Relaxed structures from a DFT study of interstitial Si at the Lomer edge dislocation in Si (Fd-3m)

They can include metastable forms and reference structures, such as a clean host or a free molecule. Learned potentials proposed many of the starting structures, and made any amorphous part.

The defect in the dipole's cell (Si561, charge -2), relaxed in r2SCAN:
561
Lattice="19.118 -19.3038 -1.9265 19.1181 19.3038 1.9234 0 0 15.3992" pbc="T T T"
Si 19.207 -17.244 0.002
Si 21.223 -15.861 0.001
Si 17.393 -15.842 0.002
Si 15.89 -11.691 -0.003
Si 19.631 -11.739 -0.001
Si 23.476 -11.726 -0.001
Si 12.125 -11.568 -0.002
Si 25.455 -10.358 -0.001
Si 14.047 -10.301 -0.001
Si 17.779 -10.325 -0.002
Si 21.554 -10.343 -0.001
Si 8.283 -6.475 0.002
Si 12.121 -6.475 0.001
Si 15.829 -6.312 0.001
Si 19.533 -6.194 0
Si 23.398 -6.162 0
Si 31.334 -6.077 0.027
Si 27.376 -6.016 -0.017
Si 10.201 -5.239 0.001
Si 6.502 -5.024 0.002
Si 13.902 -5.023 0.001
Si 17.578 -4.813 -0.001
Si 21.39 -4.796 -0.003
Si 25.288 -4.731 -0.002
Si 33.389 -4.749 0.003
Si 29.407 -4.626 0.018
Si 9.009 -1.243 0.001
Si 11.39 -1.242 0.002
Si 5.425 -0.761 0.003
Si 14.969 -0.76 0.001
Si 1.559 -0.703 0.004
Si 18.819 -0.701 0.003
Si 22.665 -0.656 0.006
Si 35.93 -0.661 0.003
Si 31.996 -0.572 -0.015
Si 26.428 -0.418 0.059
Si 18.854 -18.59 1.925
Si 17.583 -14.485 1.925
Si 21.401 -14.49 1.925
Si 19.533 -13.105 1.925
Si 23.402 -13.128 1.924
Si 15.821 -13.002 1.925
Si 10.199 -9.018 1.925
Si 14.051 -9.017 1.926
Si 17.784 -8.988 1.924
Si 21.555 -8.953 1.924
Si 25.458 -8.918 1.921
Si 29.321 -8.913 1.923
Si 8.269 -7.751 1.926
Si 12.129 -7.751 1.925
Si 15.894 -7.627 1.926
Si 19.628 -7.564 1.924
Si 23.471 -7.564 1.923
Si 27.386 -7.461 1.914
Si 10.2 -3.992 1.926
Si 6.591 -3.722 1.927
Si 13.81 -3.721 1.926
Si 17.388 -3.457 1.925
Si 21.205 -3.429 1.924
Si 25.146 -3.332 1.92
Si 33.477 -3.341 1.923
Si 29.312 -3.09 1.888
Si 8.511 -2.477 1.926
Si 11.888 -2.477 1.927
Si 4.996 -2.096 1.927
Si 15.404 -2.095 1.925
Si 19.193 -2.048 1.924
Si 23.043 -2.013 1.921
Si 35.582 -2.018 1.924
Si 27.016 -1.865 1.887
Si 31.578 -1.897 1.917
Si 7.946 1.901 1.927
Si 12.443 1.901 1.927
Si 3.947 2.028 1.927
Si 16.43 2.033 1.928
Si 20.277 2.067 1.929
Si 34.528 2.099 1.922
Si 30.995 2.441 1.905
Si 27.598 2.462 1.909
Si 10.196 3.119 1.927
Si 6.051 3.349 1.926
Si 14.334 3.352 1.928
Si 18.272 3.445 1.928
Si 22.056 3.513 1.95
Si 25.684 3.724 1.931
Si 32.91 3.704 1.922
Si 29.303 3.963 1.918
Si 8.262 7.494 1.926
Si 12.131 7.491 1.927
Si 16.035 7.573 1.928
Si 19.868 7.576 1.928
Si 23.61 7.622 1.925
Si 27.381 7.738 1.923
Si 10.2 8.938 1.926
Si 14.063 8.936 1.929
Si 17.951 8.966 1.928
Si 21.723 8.986 1.925
Si 25.458 9.005 1.925
Si 29.313 9.004 1.923
Si 23.694 12.991 1.926
Si 16.143 13.127 1.935
Si 19.996 13.107 1.928
Si 18.141 14.498 1.927
Si 21.947 14.488 1.926
Si 24.016 2.172 1.972
Si 19.202 -17.246 3.85
Si 21.22 -15.862 3.849
Si 17.389 -15.843 3.849
Si 19.632 -11.738 3.85
Si 23.477 -11.724 3.848
Si 25.456 -10.355 3.847
Si 21.555 -10.342 3.849
Si 19.532 -6.195 3.849
Si 23.396 -6.162 3.848
Si 27.352 -6.022 3.844
Si 31.275 -6.027 3.845
Si 17.581 -4.815 3.849
Si 21.393 -4.8 3.848
Si 25.285 -4.73 3.845
Si 33.342 -4.736 3.848
Si 29.309 -4.55 3.831
Si 14.979 -0.762 3.85
Si 22.707 -0.666 3.848
Si 35.907 -0.664 3.849
Si 26.642 -0.541 3.838
Si 31.959 -0.547 3.845
Si 20.646 0.72 3.849
Si 24.5 0.786 3.85
Si 34.096 0.766 3.847
Si 28.105 1.244 3.842
Si 30.491 1.236 3.845
Si 33.012 5.01 3.846
Si 29.31 5.22 3.84
Si 27.392 6.464 3.849
Si 31.228 6.46 3.847
Si 15.893 -11.688 3.85
Si 12.125 -11.57 3.851
Si 10.197 -10.298 3.851
Si 14.047 -10.303 3.851
Si 17.781 -10.324 3.85
Si 8.279 -6.474 3.851
Si 12.119 -6.475 3.85
Si 15.83 -6.311 3.85
Si 10.199 -5.239 3.851
Si 6.497 -5.024 3.851
Si 13.902 -5.024 3.851
Si 9.009 -1.242 3.851
Si 11.391 -1.242 3.851
Si 5.418 -0.762 3.852
Si 1.547 -0.705 3.852
Si 18.841 -0.706 3.85
Si 7.553 0.548 3.851
Si 12.845 0.551 3.851
Si 3.611 0.672 3.852
Si 16.78 0.68 3.851
Si 10.195 4.582 3.852
Si 6.176 4.749 3.851
Si 14.21 4.749 3.853
Si 18.098 4.814 3.853
Si 21.891 4.851 3.869
Si 25.599 5.027 3.852
Si 8.236 6.047 3.851
Si 12.154 6.047 3.853
Si 16.103 6.174 3.854
Si 19.949 6.221 3.86
Si 23.67 6.315 3.853
Si 21.73 10.321 3.851
Si 25.464 10.289 3.85
Si 14.077 10.355 3.866
Si 17.961 10.352 3.855
Si 16.05 11.732 3.858
Si 19.888 11.742 3.853
Si 23.622 11.679 3.851
Si 12.167 11.8 3.868
Si 22.128 15.846 3.851
Si 18.305 15.871 3.851
Si 20.32 17.254 3.85
Si 18.854 -18.59 5.774
Si 17.583 -14.486 5.774
Si 21.402 -14.49 5.773
Si 19.533 -13.106 5.773
Si 23.402 -13.127 5.773
Si 15.821 -13.003 5.776
Si 10.198 -9.018 5.777
Si 14.051 -9.016 5.775
Si 17.783 -8.988 5.776
Si 21.555 -8.952 5.774
Si 25.454 -8.921 5.774
Si 29.312 -8.911 5.774
Si 8.267 -7.75 5.776
Si 12.128 -7.751 5.776
Si 15.894 -7.626 5.775
Si 19.628 -7.564 5.775
Si 23.471 -7.562 5.774
Si 27.379 -7.465 5.774
Si 10.199 -3.992 5.776
Si 6.589 -3.721 5.776
Si 13.811 -3.721 5.775
Si 17.392 -3.457 5.774
Si 21.212 -3.431 5.774
Si 25.157 -3.336 5.773
Si 33.464 -3.339 5.774
Si 29.307 -3.104 5.774
Si 8.511 -2.477 5.775
Si 11.888 -2.477 5.776
Si 4.993 -2.097 5.776
Si 15.407 -2.096 5.774
Si 19.2 -2.05 5.775
Si 23.053 -2.016 5.774
Si 35.572 -2.018 5.774
Si 27.045 -1.882 5.774
Si 31.567 -1.893 5.774
Si 7.945 1.9 5.776
Si 12.447 1.9 5.775
Si 3.944 2.027 5.776
Si 16.438 2.03 5.775
Si 20.292 2.06 5.774
Si 24.079 2.111 5.774
Si 34.521 2.097 5.773
Si 27.614 2.47 5.773
Si 30.99 2.464 5.774
Si 10.197 3.117 5.776
Si 6.05 3.349 5.775
Si 14.339 3.35 5.776
Si 18.283 3.44 5.774
Si 22.095 3.475 5.775
Si 25.692 3.721 5.774
Si 32.913 3.711 5.774
Si 29.305 3.984 5.774
Si 8.261 7.495 5.776
Si 12.128 7.492 5.777
Si 16.036 7.569 5.782
Si 19.86 7.587 5.777
Si 23.61 7.629 5.775
Si 27.386 7.739 5.775
Si 10.196 8.941 5.776
Si 14.065 8.929 5.786
Si 17.945 8.971 5.779
Si 21.721 8.989 5.776
Si 25.462 9.005 5.775
Si 23.687 12.993 5.775
Si 16.114 13.141 5.777
Si 19.981 13.112 5.776
Si 18.118 14.501 5.775
Si 21.935 14.489 5.775
Si 19.207 -17.244 7.697
Si 21.223 -15.861 7.698
Si 17.393 -15.842 7.697
Si 15.889 -11.692 7.703
Si 19.631 -11.74 7.699
Si 23.476 -11.725 7.699
Si 12.125 -11.569 7.702
Si 25.455 -10.356 7.7
Si 14.047 -10.302 7.701
Si 17.779 -10.326 7.701
Si 21.553 -10.344 7.698
Si 8.279 -6.474 7.701
Si 12.12 -6.474 7.7
Si 15.83 -6.311 7.7
Si 19.533 -6.194 7.699
Si 23.397 -6.162 7.699
Si 27.352 -6.021 7.704
Si 31.275 -6.027 7.704
Si 10.199 -5.239 7.7
Si 6.496 -5.024 7.7
Si 13.902 -5.023 7.7
Si 17.581 -4.814 7.699
Si 21.394 -4.8 7.7
Si 25.286 -4.73 7.702
Si 33.341 -4.736 7.701
Si 29.309 -4.55 7.717
Si 9.009 -1.242 7.7
Si 11.391 -1.241 7.7
Si 5.418 -0.762 7.7
Si 14.979 -0.762 7.699
Si 1.547 -0.705 7.7
Si 18.841 -0.706 7.699
Si 22.707 -0.665 7.699
Si 35.907 -0.664 7.698
Si 26.642 -0.541 7.71
Si 31.959 -0.547 7.703
Si 7.553 0.548 7.7
Si 12.845 0.551 7.7
Si 3.611 0.672 7.7
Si 16.78 0.68 7.699
Si 20.646 0.72 7.7
Si 24.5 0.786 7.699
Si 34.096 0.766 7.699
Si 28.105 1.244 7.705
Si 30.491 1.236 7.703
Si 10.194 4.581 7.7
Si 6.176 4.748 7.7
Si 14.21 4.748 7.7
Si 18.102 4.809 7.698
Si 21.892 4.849 7.681
Si 25.6 5.026 7.697
Si 33.012 5.009 7.702
Si 29.31 5.219 7.708
Si 8.236 6.046 7.7
Si 12.153 6.046 7.7
Si 16.109 6.165 7.7
Si 19.951 6.218 7.691
Si 23.672 6.313 7.695
Si 27.393 6.463 7.7
Si 31.228 6.459 7.7
Si 21.725 10.324 7.7
Si 25.461 10.291 7.7
Si 14.055 10.378 7.701
Si 17.951 10.358 7.702
Si 16.036 11.743 7.702
Si 19.881 11.745 7.701
Si 23.618 11.68 7.699
Si 12.132 11.836 7.701
Si 22.124 15.846 7.7
Si 18.296 15.872 7.7
Si 20.314 17.253 7.7
Si 18.866 -18.588 9.621
Si 17.58 -14.488 9.625
Si 21.4 -14.491 9.624
Si 19.532 -13.107 9.624
Si 23.401 -13.129 9.623
Si 15.815 -13.008 9.628
Si 10.198 -9.018 9.625
Si 14.051 -9.016 9.625
Si 17.784 -8.987 9.625
Si 21.555 -8.953 9.623
Si 25.458 -8.918 9.627
Si 29.321 -8.914 9.624
Si 8.268 -7.751 9.625
Si 12.128 -7.751 9.625
Si 15.894 -7.626 9.625
Si 19.628 -7.563 9.624
Si 23.471 -7.564 9.624
Si 27.386 -7.461 9.634
Si 10.2 -3.992 9.625
Si 6.591 -3.721 9.625
Si 13.81 -3.72 9.624
Si 17.388 -3.457 9.624
Si 21.205 -3.428 9.624
Si 25.146 -3.332 9.627
Si 33.477 -3.341 9.626
Si 8.511 -2.477 9.624
Si 11.888 -2.477 9.625
Si 4.996 -2.096 9.626
Si 15.404 -2.095 9.625
Si 19.193 -2.047 9.625
Si 23.043 -2.012 9.628
Si 35.581 -2.018 9.623
Si 31.578 -1.897 9.631
Si 7.946 1.901 9.624
Si 12.443 1.901 9.624
Si 3.947 2.028 9.624
Si 16.43 2.032 9.623
Si 20.278 2.065 9.622
Si 34.528 2.099 9.624
Si 24.016 2.171 9.577
Si 30.995 2.441 9.644
Si 27.598 2.461 9.639
Si 10.196 3.118 9.624
Si 6.051 3.349 9.624
Si 14.334 3.351 9.624
Si 18.274 3.442 9.624
Si 22.056 3.512 9.601
Si 25.684 3.723 9.617
Si 32.91 3.704 9.626
Si 29.302 3.962 9.63
Si 8.261 7.494 9.625
Si 12.129 7.491 9.624
Si 16.037 7.567 9.619
Si 19.869 7.574 9.62
Si 23.611 7.621 9.623
Si 27.381 7.738 9.625
Si 10.197 8.94 9.625
Si 14.066 8.929 9.615
Si 17.952 8.962 9.621
Si 21.724 8.984 9.622
Si 25.459 9.004 9.623
Si 29.313 9.003 9.624
Si 23.687 12.993 9.624
Si 16.114 13.141 9.625
Si 19.981 13.112 9.625
Si 18.118 14.501 9.625
Si 21.935 14.488 9.625
Si 29.312 -3.09 9.66
Si 27.015 -1.865 9.661
Si 19.204 -17.245 11.549
Si 21.221 -15.863 11.549
Si 17.388 -15.844 11.549
Si 15.891 -11.69 11.55
Si 19.631 -11.739 11.549
Si 23.476 -11.726 11.548
Si 12.124 -11.569 11.55
Si 25.455 -10.358 11.549
Si 14.047 -10.302 11.55
Si 17.78 -10.325 11.55
Si 21.554 -10.343 11.549
Si 8.282 -6.476 11.55
Si 12.121 -6.475 11.549
Si 15.83 -6.311 11.549
Si 19.533 -6.194 11.548
Si 23.398 -6.162 11.547
Si 31.334 -6.077 11.521
Si 10.201 -5.239 11.55
Si 6.502 -5.024 11.55
Si 13.902 -5.023 11.549
Si 17.579 -4.813 11.549
Si 33.39 -4.75 11.544
Si 25.288 -4.731 11.549
Si 29.407 -4.625 11.531
Si 9.009 -1.243 11.549
Si 11.389 -1.242 11.55
Si 5.424 -0.761 11.549
Si 14.969 -0.76 11.548
Si 1.559 -0.703 11.548
Si 18.819 -0.702 11.547
Si 22.665 -0.656 11.544
Si 35.93 -0.661 11.544
Si 26.428 -0.418 11.489
Si 7.555 0.549 11.55
Si 12.839 0.553 11.55
Si 3.618 0.673 11.549
Si 16.767 0.684 11.548
Si 20.621 0.724 11.549
Si 34.109 0.763 11.545
Si 24.383 0.88 11.491
Si 10.194 4.581 11.549
Si 6.176 4.748 11.55
Si 14.21 4.749 11.549
Si 18.097 4.814 11.548
Si 21.896 4.841 11.545
Si 25.598 5.016 11.549
Si 29.306 5.218 11.55
Si 8.236 6.046 11.55
Si 12.154 6.046 11.549
Si 16.103 6.174 11.548
Si 19.954 6.214 11.547
Si 23.672 6.309 11.549
Si 27.387 6.459 11.549
Si 31.225 6.457 11.55
Si 17.963 10.348 11.545
Si 21.73 10.319 11.547
Si 25.462 10.289 11.548
Si 14.077 10.354 11.536
Si 16.052 11.729 11.542
Si 19.889 11.74 11.547
Si 23.621 11.678 11.548
Si 12.167 11.799 11.533
Si 22.128 15.846 11.549
Si 18.304 15.872 11.549
Si 20.32 17.254 11.549
Si 27.376 -6.016 11.565
Si 21.39 -4.796 11.551
Si 31.995 -0.572 11.562
Si 28.089 1.194 11.56
Si 30.47 1.173 11.556
Si 33.004 5.001 11.555
Si 18.866 -18.588 13.477
Si 17.58 -14.488 13.474
Si 21.4 -14.491 13.474
Si 19.532 -13.107 13.474
Si 23.401 -13.129 13.473
Si 15.815 -13.008 13.471
Si 10.198 -9.018 13.475
Si 14.052 -9.015 13.474
Si 17.785 -8.986 13.474
Si 21.556 -8.951 13.473
Si 25.456 -8.922 13.473
Si 29.323 -8.917 13.474
Si 8.267 -7.751 13.475
Si 12.129 -7.751 13.474
Si 15.894 -7.625 13.474
Si 19.629 -7.562 13.474
Si 23.474 -7.563 13.473
Si 27.387 -7.476 13.473
Si 10.202 -3.994 13.475
Si 6.602 -3.724 13.475
Si 13.803 -3.722 13.475
Si 17.365 -3.458 13.474
Si 21.149 -3.425 13.474
Si 25.006 -3.358 13.473
Si 33.686 -3.375 13.473
Si 29.817 -3.307 13.475
Si 8.517 -2.477 13.475
Si 11.885 -2.476 13.475
Si 5.015 -2.095 13.476
Si 15.39 -2.094 13.474
Si 19.159 -2.043 13.474
Si 22.971 -2.013 13.474
Si 31.836 -1.99 13.473
Si 35.697 -2.023 13.473
Si 26.541 -1.632 13.473
Si 28.804 -1.247 13.476
Si 7.946 1.901 13.475
Si 12.442 1.901 13.475
Si 3.946 2.027 13.476
Si 16.428 2.033 13.475
Si 20.276 2.068 13.475
Si 24.03 2.147 13.474
Si 34.523 2.094 13.473
Si 30.965 2.427 13.474
Si 27.606 2.453 13.473
Si 10.196 3.119 13.475
Si 6.051 3.349 13.475
Si 14.334 3.352 13.475
Si 18.27 3.446 13.475
Si 22.068 3.496 13.475
Si 25.687 3.71 13.474
Si 32.891 3.684 13.473
Si 29.296 3.969 13.474
Si 8.262 7.494 13.475
Si 12.131 7.49 13.474
Si 16.035 7.572 13.474
Si 19.868 7.575 13.474
Si 23.61 7.622 13.474
Si 27.38 7.737 13.474
Si 10.2 8.938 13.475
Si 14.063 8.935 13.473
Si 17.951 8.965 13.474
Si 21.723 8.985 13.474
Si 25.458 9.004 13.474
Si 29.312 9.003 13.474
Si 23.694 12.991 13.472
Si 16.144 13.125 13.465
Si 19.997 13.106 13.471
Si 18.141 14.498 13.473
Si 21.947 14.488 13.474
Si 7.556 0.55 15.401
Si 12.839 0.553 15.401
Si 3.618 0.673 15.402
Si 16.767 0.684 15.402
Si 20.621 0.725 15.4
Si 34.11 0.763 15.401
Si 28.088 1.194 15.387
Si 30.47 1.173 15.392
Si 10.195 4.582 15.4
Si 6.176 4.748 15.4
Si 14.21 4.749 15.401
Si 18.097 4.814 15.401
Si 21.896 4.841 15.404
Si 25.598 5.016 15.398
Si 33.004 5.001 15.392
Si 29.306 5.219 15.398
Si 8.236 6.046 15.4
Si 12.155 6.046 15.401
Si 16.103 6.174 15.401
Si 19.954 6.215 15.402
Si 23.672 6.309 15.399
Si 27.387 6.46 15.398
Si 31.225 6.457 15.397
Si 21.729 10.321 15.399
Si 25.462 10.289 15.399
Si 14.07 10.368 15.4
Si 17.96 10.352 15.401
Si 16.049 11.737 15.4
Si 19.888 11.744 15.4
Si 23.62 11.679 15.399
Si 12.154 11.817 15.4
Si 22.161 15.843 15.399
Si 18.386 15.861 15.4
Si 20.367 17.253 15.399
Si 24.383 0.879 15.457
